Relaxed structures from a DFT study of C at the Σ7 (0001) twist grain boundary in hcp Ru

They can include metastable forms and reference structures, such as a clean host or a free molecule. Learned potentials proposed many of the starting structures, and made any amorphous part.

A periodic cell (CRu252), relaxed in r2SCAN with the first 42 atoms held:
253
Lattice="12.3917 0 0 -6.1959 10.7316 0 0 0 25.8435" pbc="T T T"
Ru 8.261 0 1.094
Ru 2.065 3.577 1.094
Ru -4.131 7.154 1.094
Ru 5.596 0.525 1.155
Ru 2.943 1.006 1.155
Ru 0.365 1.547 1.186
Ru 10.049 2.046 1.155
Ru 7.354 2.487 1.186
Ru 4.674 3.119 1.186
Ru -0.6 4.102 1.155
Ru 9.139 4.584 1.155
Ru 6.561 5.124 1.186
Ru 3.853 5.623 1.155
Ru 1.158 6.065 1.186
Ru -1.523 6.697 1.186
Ru 5.596 7.679 1.155
Ru 2.943 8.161 1.155
Ru 0.365 8.702 1.186
Ru -2.343 9.2 1.155
Ru -5.039 9.642 1.186
Ru 4.674 10.274 1.186
Ru 4.131 0 24.749
Ru 6.796 0.525 24.688
Ru 9.449 1.006 24.688
Ru -0.365 1.547 24.658
Ru 2.343 2.046 24.688
Ru 5.038 2.487 24.658
Ru 7.718 3.119 24.658
Ru -2.065 3.577 24.749
Ru 0.6 4.102 24.688
Ru 3.253 4.584 24.688
Ru 5.831 5.124 24.658
Ru 8.539 5.623 24.688
Ru -1.158 6.065 24.658
Ru 1.522 6.697 24.658
Ru 4.131 7.154 24.749
Ru 6.796 7.679 24.688
Ru -2.943 8.161 24.688
Ru -0.365 8.702 24.658
Ru 2.343 9.2 24.688
Ru 5.038 9.642 24.658
Ru -4.674 10.274 24.658
Ru 4.139 0.014 3.293
Ru 1.492 0.507 3.253
Ru 11.226 1.052 3.251
Ru 8.57 1.541 3.253
Ru 5.888 2.057 3.251
Ru 3.242 2.566 3.253
Ru 0.598 3.09 3.251
Ru -2.059 3.591 3.294
Ru 7.688 4.084 3.253
Ru 5.031 4.631 3.252
Ru 2.375 5.12 3.253
Ru -0.308 5.634 3.252
Ru -2.954 6.142 3.254
Ru 6.794 6.665 3.252
Ru 4.137 7.169 3.297
Ru 1.493 7.661 3.253
Ru -1.164 8.207 3.252
Ru -3.822 8.695 3.253
Ru 5.888 9.21 3.253
Ru 3.242 9.719 3.255
Ru 0.599 10.243 3.253
Ru 8.276 0.025 5.362
Ru 5.623 0.536 5.374
Ru 2.969 1.051 5.373
Ru 0.315 1.564 5.382
Ru 10.042 2.073 5.376
Ru 7.388 2.576 5.389
Ru 4.734 3.101 5.383
Ru 2.079 3.606 5.355
Ru -0.579 4.115 5.375
Ru 9.163 4.625 5.376
Ru 6.512 5.136 5.387
Ru 3.849 5.65 5.378
Ru 1.191 6.153 5.389
Ru -1.464 6.676 5.383
Ru -4.115 7.179 5.361
Ru 5.617 7.688 5.378
Ru 2.967 8.202 5.377
Ru 0.318 8.714 5.387
Ru -2.345 9.225 5.376
Ru -5.005 9.729 5.379
Ru 4.73 10.251 5.385
Ru 4.161 0.037 7.527
Ru 1.501 0.555 7.508
Ru 11.226 1.065 7.508
Ru 8.576 1.571 7.536
Ru 5.917 2.088 7.522
Ru 3.269 2.606 7.525
Ru 0.609 3.12 7.528
Ru 7.696 4.126 7.526
Ru 5.041 4.651 7.527
Ru 2.382 5.153 7.535
Ru -0.28 5.666 7.524
Ru -2.93 6.174 7.535
Ru 6.806 6.687 7.529
Ru 1.502 7.701 7.528
Ru -1.151 8.224 7.524
Ru -3.81 8.725 7.521
Ru 5.915 9.239 7.518
Ru 3.267 9.75 7.538
Ru 0.615 10.264 7.539
Ru -2.048 3.618 7.552
Ru 4.153 7.198 7.559
Ru 8.293 0.045 9.625
Ru 3.02 1.097 9.611
Ru 0.312 1.611 9.614
Ru 2.094 3.627 9.611
Ru -4.102 7.2 9.613
Ru -4.985 9.757 9.617
Ru 5.634 0.561 9.657
Ru 10.043 2.098 9.662
Ru 7.395 2.594 9.665
Ru 4.739 3.144 9.655
Ru -0.573 4.145 9.66
Ru 9.186 4.66 9.656
Ru 6.539 5.166 9.665
Ru 3.857 5.679 9.671
Ru 1.199 6.17 9.67
Ru -1.459 6.719 9.65
Ru 5.634 7.716 9.671
Ru 2.993 8.237 9.661
Ru 0.346 8.74 9.668
Ru -2.327 9.259 9.65
Ru 4.738 10.29 9.661
Ru 1.547 0.687 11.612
Ru 11.255 1.169 11.732
Ru 5.87 2.105 11.728
Ru 7.753 4.106 11.731
Ru 5.083 4.744 11.749
Ru -0.335 5.69 11.731
Ru 1.565 7.673 11.738
Ru -1.121 8.312 11.744
Ru -3.766 8.72 11.71
Ru 5.906 9.268 11.71
Ru 4.211 0.055 11.8
Ru 8.563 1.581 11.758
Ru 3.293 2.637 11.771
Ru 0.605 3.118 11.751
Ru -2.026 3.614 11.826
Ru 2.367 5.154 11.757
Ru -2.913 6.226 11.773
Ru 6.817 6.672 11.765
Ru 4.173 7.209 11.83
Ru 3.3 9.784 11.783
Ru 0.613 10.276 11.766
C -4.872 9.969 12.923
Ru 2.042 3.512 14.013
Ru 8.257 7.054 14.044
Ru 2.056 10.677 14.018
Ru 10.815 0.396 14.113
Ru 1.127 0.98 14.136
Ru 3.831 1.489 14.079
Ru 6.521 1.961 14.113
Ru 9.114 2.52 14.088
Ru -0.626 2.979 14.061
Ru 4.634 3.954 14.095
Ru 7.313 4.592 14.118
Ru -2.393 5.061 14.078
Ru 0.338 5.537 14.107
Ru 2.921 6.1 14.088
Ru 5.561 6.559 14.073
Ru -1.559 7.543 14.099
Ru 1.105 8.173 14.115
Ru 3.802 8.645 14.094
Ru -3.236 9.631 14.134
Ru -0.651 10.137 14.071
Ru 6.379 9.046 14.233
Ru 6.756 0.443 16.188
Ru 9.404 0.982 16.182
Ru -0.343 1.481 16.183
Ru 2.335 1.993 16.174
Ru 4.995 2.484 16.18
Ru 7.65 3.027 16.179
Ru 10.307 3.525 16.218
Ru 0.562 4.019 16.183
Ru 3.21 4.549 16.172
Ru 5.846 5.053 16.188
Ru 8.531 5.571 16.187
Ru -1.197 6.06 16.176
Ru 1.455 6.605 16.174
Ru 4.104 7.103 16.232
Ru 6.759 7.565 16.233
Ru -2.983 8.115 16.193
Ru -0.349 8.633 16.193
Ru 2.324 9.154 16.184
Ru 4.96 9.653 16.231
Ru -4.744 10.167 16.227
Ru -2.088 10.682 16.23
Ru 10.889 0.474 18.336
Ru 1.155 0.986 18.326
Ru 3.81 1.491 18.315
Ru 6.473 2.002 18.318
Ru 9.126 2.517 18.308
Ru -0.612 3.025 18.307
Ru 2.042 3.533 18.285
Ru 4.691 4.038 18.317
Ru 7.349 4.56 18.322
Ru -2.383 5.064 18.305
Ru 0.279 5.578 18.316
Ru 2.927 6.089 18.309
Ru 5.576 6.595 18.319
Ru 8.246 7.107 18.317
Ru -1.5 7.614 18.319
Ru 1.151 8.138 18.32
Ru 3.801 8.641 18.316
Ru 6.469 9.151 18.336
Ru -3.262 9.666 18.322
Ru -0.614 10.18 18.309
Ru 2.041 10.694 18.292
Ru 6.773 0.483 20.467
Ru 9.423 0.998 20.468
Ru -0.315 1.509 20.459
Ru 2.348 2.022 20.466
Ru 5.005 2.524 20.457
Ru 7.66 3.045 20.455
Ru 10.313 3.551 20.483
Ru 0.578 4.06 20.466
Ru 3.228 4.573 20.466
Ru 5.879 5.08 20.46
Ru 8.545 5.593 20.47
Ru -1.19 6.099 20.458
Ru 1.464 6.622 20.454
Ru 4.114 7.127 20.489
Ru 6.771 7.634 20.47
Ru -2.964 8.149 20.468
Ru -0.316 8.661 20.46
Ru 2.345 9.175 20.469
Ru 5 9.676 20.462
Ru -4.731 10.201 20.465
Ru -2.077 10.705 20.484
Ru 2.057 3.563 22.548
Ru 10.898 0.482 22.593
Ru 1.164 1.026 22.591
Ru 3.82 1.514 22.592
Ru 6.503 2.03 22.591
Ru 9.147 2.538 22.591
Ru -0.6 3.063 22.588
Ru 4.702 4.058 22.591
Ru 7.359 4.603 22.593
Ru -2.375 5.09 22.59
Ru 0.308 5.607 22.591
Ru 2.95 6.113 22.592
Ru 5.595 6.639 22.591
Ru 8.254 7.139 22.551
Ru -1.492 7.635 22.592
Ru 1.163 8.18 22.592
Ru 3.819 8.667 22.593
Ru 6.503 9.184 22.591
Ru -3.245 9.692 22.591
Ru -0.599 10.218 22.59
Ru 2.057 10.718 22.55

A periodic cell (CRu252), relaxed in r2SCAN with the first 42 atoms held:
253
Lattice="12.3917 0 0 -6.1959 10.7316 0 0 0 25.8435" pbc="T T T"
Ru 8.261 0 1.094
Ru 2.065 3.577 1.094
Ru -4.131 7.154 1.094
Ru 5.596 0.525 1.155
Ru 2.943 1.006 1.155
Ru 0.365 1.547 1.186
Ru 10.049 2.046 1.155
Ru 7.354 2.487 1.186
Ru 4.674 3.119 1.186
Ru -0.6 4.102 1.155
Ru 9.139 4.584 1.155
Ru 6.561 5.124 1.186
Ru 3.853 5.623 1.155
Ru 1.158 6.065 1.186
Ru -1.523 6.697 1.186
Ru 5.596 7.679 1.155
Ru 2.943 8.161 1.155
Ru 0.365 8.702 1.186
Ru -2.343 9.2 1.155
Ru -5.039 9.642 1.186
Ru 4.674 10.274 1.186
Ru 4.131 0 24.749
Ru 6.796 0.525 24.688
Ru 9.449 1.006 24.688
Ru -0.365 1.547 24.658
Ru 2.343 2.046 24.688
Ru 5.038 2.487 24.658
Ru 7.718 3.119 24.658
Ru -2.065 3.577 24.749
Ru 0.6 4.102 24.688
Ru 3.253 4.584 24.688
Ru 5.831 5.124 24.658
Ru 8.539 5.623 24.688
Ru -1.158 6.065 24.658
Ru 1.522 6.697 24.658
Ru 4.131 7.154 24.749
Ru 6.796 7.679 24.688
Ru -2.943 8.161 24.688
Ru -0.365 8.702 24.658
Ru 2.343 9.2 24.688
Ru 5.038 9.642 24.658
Ru -4.674 10.274 24.658
Ru 4.122 -0.001 3.297
Ru 1.477 0.493 3.255
Ru 11.212 1.039 3.251
Ru 8.554 1.525 3.254
Ru 5.873 2.043 3.25
Ru 3.227 2.552 3.255
Ru 0.582 3.076 3.251
Ru 10.317 3.577 3.293
Ru 7.673 4.071 3.252
Ru 5.016 4.616 3.252
Ru 2.359 5.103 3.254
Ru -0.323 5.621 3.252
Ru -2.968 6.128 3.253
Ru 6.777 6.652 3.252
Ru 4.121 7.153 3.295
Ru 1.477 7.648 3.251
Ru -1.179 8.194 3.253
Ru -3.837 8.679 3.252
Ru 5.872 9.197 3.251
Ru 3.226 9.705 3.252
Ru 0.581 10.23 3.253
Ru 5.59 0.506 5.379
Ru 2.936 1.021 5.366
Ru 0.282 1.53 5.386
Ru 10.012 2.045 5.373
Ru 7.357 2.549 5.384
Ru 4.7 3.072 5.386
Ru 2.05 3.578 5.361
Ru -0.611 4.087 5.373
Ru 9.132 4.598 5.376
Ru 6.481 5.109 5.388
Ru 3.817 5.622 5.375
Ru 1.161 6.126 5.385
Ru -1.495 6.647 5.386
Ru 8.244 7.149 5.357
Ru 5.587 7.659 5.375
Ru 2.936 8.174 5.377
Ru 0.287 8.685 5.386
Ru -2.377 9.198 5.376
Ru -5.04 9.7 5.384
Ru 4.698 10.223 5.382
Ru 2.049 10.729 5.359
Ru 1.445 0.498 7.515
Ru 11.178 1.023 7.518
Ru 8.528 1.528 7.533
Ru 5.867 2.042 7.507
Ru 3.216 2.554 7.527
Ru 0.563 3.074 7.511
Ru 10.297 3.575 7.55
Ru 7.646 4.082 7.524
Ru 4.99 4.601 7.526
Ru 2.332 5.106 7.536
Ru -0.329 5.62 7.523
Ru -2.98 6.127 7.535
Ru 6.759 6.641 7.534
Ru 1.452 7.656 7.527
Ru -1.204 8.179 7.523
Ru -3.859 8.677 7.511
Ru 5.86 9.19 7.52
Ru 3.213 9.704 7.537
Ru 0.564 10.219 7.538
Ru -2.09 10.724 7.542
Ru 4.103 7.149 7.554
Ru 2.92 1.018 9.616
Ru 0.251 1.553 9.616
Ru 7.334 2.536 9.646
Ru 2.032 3.575 9.619
Ru 8.23 7.15 9.611
Ru -5.067 9.659 9.63
Ru 2.034 10.73 9.621
Ru 5.574 0.502 9.659
Ru 9.978 2.048 9.654
Ru 4.678 3.074 9.654
Ru -0.628 4.082 9.653
Ru 9.12 4.596 9.665
Ru 6.473 5.108 9.666
Ru 3.792 5.618 9.657
Ru 1.137 6.111 9.662
Ru -1.518 6.654 9.662
Ru 5.568 7.646 9.664
Ru 2.924 8.171 9.666
Ru 0.279 8.684 9.66
Ru -2.405 9.197 9.654
Ru 4.673 10.229 9.656
Ru 1.3 0.444 11.63
Ru 11.182 1.081 11.72
Ru 5.834 2.046 11.715
Ru 3.218 2.619 11.749
Ru 0.54 3.065 11.737
Ru 7.667 4.03 11.728
Ru 4.992 4.646 11.739
Ru -0.412 5.598 11.741
Ru 1.471 7.618 11.732
Ru -1.204 8.224 11.727
Ru 5.782 9.169 11.738
Ru 8.472 1.531 11.78
Ru 10.296 3.581 11.822
Ru 2.296 5.103 11.776
Ru -2.978 6.146 11.765
Ru 6.767 6.625 11.764
Ru 4.087 7.143 11.824
Ru -3.903 8.655 11.755
Ru 3.222 9.711 11.76
Ru 0.57 10.206 11.762
Ru -2.047 10.663 11.78
C 2.747 0.923 12.802
Ru 8.282 0.007 14.021
Ru 2.083 3.617 14.03
Ru -4.094 7.175 14.02
Ru 10.935 0.474 14.116
Ru 4.014 1.566 14.143
Ru 6.596 2.039 14.12
Ru 9.186 2.567 14.078
Ru -0.568 3.051 14.087
Ru 4.735 4.047 14.141
Ru 7.394 4.661 14.114
Ru -2.298 5.109 14.069
Ru 0.413 5.604 14.104
Ru 2.982 6.135 14.083
Ru 5.63 6.631 14.08
Ru -1.474 7.623 14.117
Ru 1.2 8.237 14.117
Ru 3.895 8.693 14.071
Ru 6.593 9.189 14.118
Ru -3.213 9.686 14.106
Ru -0.539 10.201 14.106
Ru 1.172 1.039 14.165
Ru 4.174 0.004 16.243
Ru 6.824 0.508 16.192
Ru 9.47 1.025 16.179
Ru -0.29 1.546 16.206
Ru 2.411 2.062 16.213
Ru 5.083 2.566 16.248
Ru 7.726 3.086 16.185
Ru -2.03 3.585 16.223
Ru 0.623 4.081 16.181
Ru 3.27 4.603 16.185
Ru 5.922 5.122 16.189
Ru 8.6 5.632 16.183
Ru -1.135 6.118 16.182
Ru 1.522 6.66 16.181
Ru 4.164 7.161 16.222
Ru 6.82 7.661 16.182
Ru -2.923 8.178 16.19
Ru -0.274 8.689 16.187
Ru 2.405 9.209 16.185
Ru 5.058 9.694 16.188
Ru -4.678 10.229 16.207
Ru 8.29 0.002 18.293
Ru 10.938 0.506 18.323
Ru 1.203 1.031 18.321
Ru 3.865 1.536 18.322
Ru 6.535 2.047 18.33
Ru 9.179 2.557 18.308
Ru -0.566 3.074 18.316
Ru 2.089 3.585 18.298
Ru 4.744 4.097 18.339
Ru 7.403 4.609 18.322
Ru -2.336 5.112 18.308
Ru 0.328 5.624 18.318
Ru 2.98 6.135 18.307
Ru 5.63 6.651 18.312
Ru -4.104 7.156 18.293
Ru -1.451 7.662 18.321
Ru 1.205 8.184 18.319
Ru 3.861 8.688 18.31
Ru 6.521 9.2 18.323
Ru -3.215 9.707 18.318
Ru -0.561 10.222 18.318
Ru 4.148 0.001 20.485
Ru 6.806 0.51 20.469
Ru 9.455 1.025 20.469
Ru -0.285 1.535 20.458
Ru 2.378 2.048 20.471
Ru 5.039 2.552 20.463
Ru 7.695 3.075 20.46
Ru -2.049 3.58 20.485
Ru 0.609 4.09 20.466
Ru 3.258 4.603 20.467
Ru 5.914 5.115 20.459
Ru 8.576 5.626 20.468
Ru -1.159 6.128 20.458
Ru 1.496 6.651 20.458
Ru 4.147 7.156 20.485
Ru 6.804 7.666 20.468
Ru -2.935 8.178 20.47
Ru -0.283 8.688 20.458
Ru 2.379 9.202 20.468
Ru 5.036 9.706 20.46
Ru -4.7 10.228 20.459
Ru 8.27 0 22.55
Ru 10.914 0.495 22.592
Ru 1.179 1.04 22.592
Ru 3.835 1.527 22.591
Ru 6.519 2.044 22.593
Ru 9.164 2.552 22.592
Ru -0.583 3.077 22.592
Ru 2.073 3.578 22.551
Ru 4.718 4.073 22.594
Ru 7.375 4.617 22.593
Ru -2.361 5.104 22.59
Ru 0.322 5.621 22.591
Ru 2.967 6.129 22.591
Ru 5.613 6.654 22.591
Ru -4.122 7.155 22.551
Ru -1.478 7.649 22.592
Ru 1.179 8.194 22.592
Ru 3.835 8.681 22.59
Ru 6.518 9.198 22.593
Ru -3.228 9.707 22.593
Ru -0.583 10.231 22.593

A periodic cell (CRu252), relaxed in r2SCAN with the first 42 atoms held:
253
Lattice="12.3917 0 0 -6.1959 10.7316 0 0 0 25.8435" pbc="T T T"
Ru 8.261 0 1.094
Ru 2.065 3.577 1.094
Ru -4.131 7.154 1.094
Ru 5.596 0.525 1.155
Ru 2.943 1.006 1.155
Ru 0.365 1.547 1.186
Ru 10.049 2.046 1.155
Ru 7.354 2.487 1.186
Ru 4.674 3.119 1.186
Ru -0.6 4.102 1.155
Ru 9.139 4.584 1.155
Ru 6.561 5.124 1.186
Ru 3.853 5.623 1.155
Ru 1.158 6.065 1.186
Ru -1.523 6.697 1.186
Ru 5.596 7.679 1.155
Ru 2.943 8.161 1.155
Ru 0.365 8.702 1.186
Ru -2.343 9.2 1.155
Ru -5.039 9.642 1.186
Ru 4.674 10.274 1.186
Ru 4.131 0 24.749
Ru 6.796 0.525 24.688
Ru 9.449 1.006 24.688
Ru -0.365 1.547 24.658
Ru 2.343 2.046 24.688
Ru 5.038 2.487 24.658
Ru 7.718 3.119 24.658
Ru -2.065 3.577 24.749
Ru 0.6 4.102 24.688
Ru 3.253 4.584 24.688
Ru 5.831 5.124 24.658
Ru 8.539 5.623 24.688
Ru -1.158 6.065 24.658
Ru 1.522 6.697 24.658
Ru 4.131 7.154 24.749
Ru 6.796 7.679 24.688
Ru -2.943 8.161 24.688
Ru -0.365 8.702 24.658
Ru 2.343 9.2 24.688
Ru 5.038 9.642 24.658
Ru -4.674 10.274 24.658
Ru 4.13 0 3.294
Ru 1.485 0.495 3.252
Ru 11.22 1.04 3.252
Ru 8.562 1.528 3.252
Ru 5.88 2.044 3.252
Ru 3.236 2.552 3.252
Ru 0.591 3.077 3.252
Ru -2.066 3.578 3.294
Ru 7.681 4.072 3.251
Ru 5.024 4.617 3.252
Ru 2.367 5.105 3.253
Ru -0.315 5.621 3.252
Ru -2.96 6.129 3.253
Ru 6.787 6.653 3.252
Ru 4.129 7.154 3.294
Ru 1.484 7.649 3.252
Ru -1.172 8.194 3.253
Ru -3.829 8.682 3.252
Ru 5.88 9.198 3.252
Ru 3.235 9.706 3.251
Ru 0.59 10.231 3.253
Ru 5.606 0.51 5.375
Ru 2.955 1.023 5.373
Ru 0.302 1.534 5.384
Ru 10.028 2.048 5.373
Ru 7.371 2.55 5.386
Ru 4.718 3.073 5.386
Ru 2.064 3.579 5.359
Ru -0.593 4.088 5.375
Ru 9.147 4.601 5.375
Ru 6.497 5.109 5.386
Ru 3.834 5.622 5.374
Ru 1.177 6.127 5.387
Ru -1.479 6.649 5.386
Ru -4.129 7.155 5.358
Ru 5.604 7.661 5.374
Ru 2.952 8.175 5.375
Ru 0.301 8.688 5.387
Ru -2.36 9.201 5.375
Ru -5.019 9.704 5.384
Ru 4.716 10.226 5.384
Ru 2.064 10.73 5.359
Ru 1.48 0.508 7.516
Ru 11.209 1.03 7.516
Ru 8.548 1.529 7.527
Ru 5.892 2.045 7.525
Ru 3.243 2.564 7.527
Ru 0.589 3.075 7.526
Ru -2.067 3.585 7.544
Ru 7.672 4.082 7.526
Ru 5.018 4.605 7.525
Ru 2.358 5.108 7.536
Ru -0.305 5.623 7.524
Ru -2.955 6.134 7.536
Ru 6.791 6.641 7.527
Ru 4.122 7.15 7.544
Ru 1.476 7.659 7.524
Ru -1.178 8.183 7.524
Ru -3.83 8.682 7.526
Ru 5.892 9.195 7.516
Ru 3.235 9.706 7.526
Ru 0.59 10.222 7.536
Ru -2.06 10.728 7.544
Ru 2.98 1.033 9.618
Ru 0.306 1.551 9.628
Ru 10.005 2.066 9.618
Ru 2.061 3.576 9.616
Ru -4.132 7.158 9.617
Ru 5.599 7.633 9.618
Ru -5.008 9.69 9.628
Ru 4.697 10.223 9.628
Ru 2.067 10.73 9.617
Ru 5.606 0.501 9.665
Ru 7.361 2.535 9.663
Ru 4.708 3.088 9.664
Ru -0.595 4.082 9.658
Ru 9.153 4.605 9.665
Ru 6.513 5.109 9.663
Ru 3.825 5.625 9.664
Ru 1.167 6.112 9.665
Ru -1.489 6.663 9.665
Ru 2.956 8.176 9.658
Ru 0.317 8.688 9.665
Ru -2.365 9.205 9.657
Ru 1.538 0.519 11.676
Ru 11.171 1.075 11.677
Ru 5.821 2.035 11.739
Ru 7.716 4.026 11.738
Ru 5.043 4.671 11.738
Ru -0.375 5.61 11.736
Ru 1.523 7.604 11.735
Ru -1.155 8.25 11.735
Ru 5.871 9.14 11.676
Ru 4.121 0.005 11.819
Ru 8.543 1.535 11.761
Ru 3.25 2.563 11.76
Ru 0.589 3.068 11.761
Ru 10.325 3.568 11.819
Ru 2.332 5.099 11.768
Ru -2.95 6.161 11.768
Ru 6.788 6.634 11.76
Ru 4.137 7.159 11.819
Ru -3.837 8.685 11.761
Ru 3.241 9.71 11.76
Ru 0.611 10.204 11.768
C 0 0.001 12.921
Ru 8.27 0.005 14.024
Ru 2.067 3.567 14.024
Ru 8.253 7.159 14.024
Ru 3.846 1.533 14.084
Ru 6.57 2.034 14.106
Ru 9.142 2.562 14.084
Ru -0.592 3.067 14.084
Ru 4.675 4.026 14.107
Ru 7.347 4.67 14.106
Ru -2.333 5.097 14.076
Ru 0.374 5.608 14.109
Ru 2.95 6.158 14.077
Ru 5.602 6.633 14.084
Ru -1.522 7.603 14.11
Ru 1.152 8.249 14.109
Ru 3.836 8.683 14.084
Ru -3.241 9.708 14.084
Ru -0.613 10.204 14.077
Ru 10.853 0.516 14.169
Ru 1.218 1.072 14.169
Ru 6.519 9.14 14.168
Ru 6.786 0.5 16.179
Ru 9.412 1.033 16.227
Ru -0.307 1.551 16.216
Ru 2.387 2.065 16.226
Ru 5.03 2.535 16.18
Ru 7.683 3.087 16.18
Ru -2.061 3.575 16.227
Ru 0.595 4.081 16.186
Ru 3.239 4.604 16.179
Ru 5.878 5.109 16.181
Ru 8.567 5.625 16.179
Ru -1.167 6.112 16.179
Ru 1.488 6.663 16.179
Ru 4.132 7.157 16.227
Ru 6.793 7.632 16.226
Ru -2.956 8.175 16.186
Ru -0.317 8.687 16.18
Ru 2.365 9.205 16.186
Ru 5.008 9.689 16.216
Ru -4.697 10.222 16.216
Ru -2.067 10.73 16.227
Ru 10.91 0.507 18.328
Ru 1.181 1.028 18.328
Ru 3.842 1.528 18.318
Ru 6.498 2.044 18.318
Ru 9.148 2.562 18.317
Ru -0.591 3.074 18.319
Ru 2.066 3.585 18.3
Ru 4.718 4.081 18.318
Ru 7.373 4.604 18.318
Ru -2.36 5.107 18.308
Ru 0.303 5.622 18.32
Ru 2.953 6.132 18.308
Ru 5.598 6.639 18.318
Ru -4.124 7.149 18.3
Ru -1.478 7.657 18.32
Ru 1.176 8.181 18.32
Ru 3.828 8.681 18.318
Ru 6.497 9.193 18.328
Ru -3.237 9.704 18.318
Ru -0.592 10.221 18.309
Ru 2.058 10.727 18.299
Ru 6.786 0.51 20.468
Ru 9.437 1.023 20.471
Ru -0.301 1.533 20.46
Ru 2.364 2.047 20.47
Ru 5.021 2.55 20.458
Ru 7.674 3.072 20.458
Ru -2.064 3.578 20.485
Ru 0.593 4.087 20.468
Ru 3.245 4.601 20.469
Ru 5.895 5.108 20.458
Ru 8.558 5.621 20.469
Ru -1.176 6.127 20.458
Ru 1.479 6.649 20.457
Ru 4.129 7.154 20.485
Ru 6.788 7.661 20.47
Ru -2.952 8.175 20.468
Ru -0.301 8.687 20.457
Ru 2.36 9.2 20.468
Ru 5.019 9.703 20.46
Ru -4.716 10.226 20.46
Ru -2.064 10.73 20.485
Ru 8.26 -0.001 22.551
Ru 10.906 0.494 22.592
Ru 1.17 1.038 22.593
Ru 3.827 1.526 22.592
Ru 6.51 2.042 22.593
Ru 9.154 2.551 22.592
Ru -0.592 3.076 22.593
Ru 2.065 3.577 22.551
Ru 4.71 4.071 22.593
Ru 7.366 4.616 22.593
Ru -2.369 5.104 22.591
Ru 0.314 5.62 22.591
Ru 2.959 6.128 22.591
Ru 5.604 6.652 22.592
Ru -4.131 7.153 22.551
Ru -1.486 7.648 22.591
Ru 1.17 8.193 22.592
Ru 3.827 8.68 22.593
Ru 6.51 9.197 22.592
Ru -3.237 9.705 22.593
Ru -0.592 10.23 22.591
